Relaxed surfaces of YO2 (P-3m1)

Miller indices refer to the conventional cell with roughly a = 3.7 Å, c = 6.7 Å. A slab's termination, or an adsorbate's site, needn't be the most stable one. Unless it was free, the lattice is the bulk crystal's, which may come from another functional.

A (10-11) slab (20 O and 10 Y atoms), relaxed in r2SCAN with the first 8 atoms held:
30
Lattice="3.702 0 0 1.851 7.5935 0 0 0 28.5982" pbc="T T F"
O 1.851 4.74 12.229
O 1.851 2.325 13.463
O 3.702 5.981 13.986
Y 3.702 1.31 14.169
Y 1.851 4.401 14.429
O 3.702 7.324 14.612
O 3.702 3.386 15.136
O 3.702 0.972 16.369
O 1.851 5.899 7.861
O 1.851 3.172 8.266
Y 3.702 4.775 8.407
O 1.851 1.797 8.853
Y 3.702 0.195 9.001
O 3.702 6.779 9.711
O 3.702 3.923 10.433
Y 1.851 2.814 11.13
O 3.702 1.198 11.184
Y 3.702 5.897 11.713
O 1.851 7.57 12.044
O 1.851 5.735 16.554
Y 3.702 7.409 16.886
O 1.851 4.513 17.414
Y 3.702 2.898 17.468
O 1.851 1.789 18.165
O 3.702 6.526 18.887
Y 1.851 5.517 19.597
O 3.702 3.914 19.745
Y 1.851 0.936 20.191
O 3.702 2.54 20.333
O 1.851 7.406 20.738
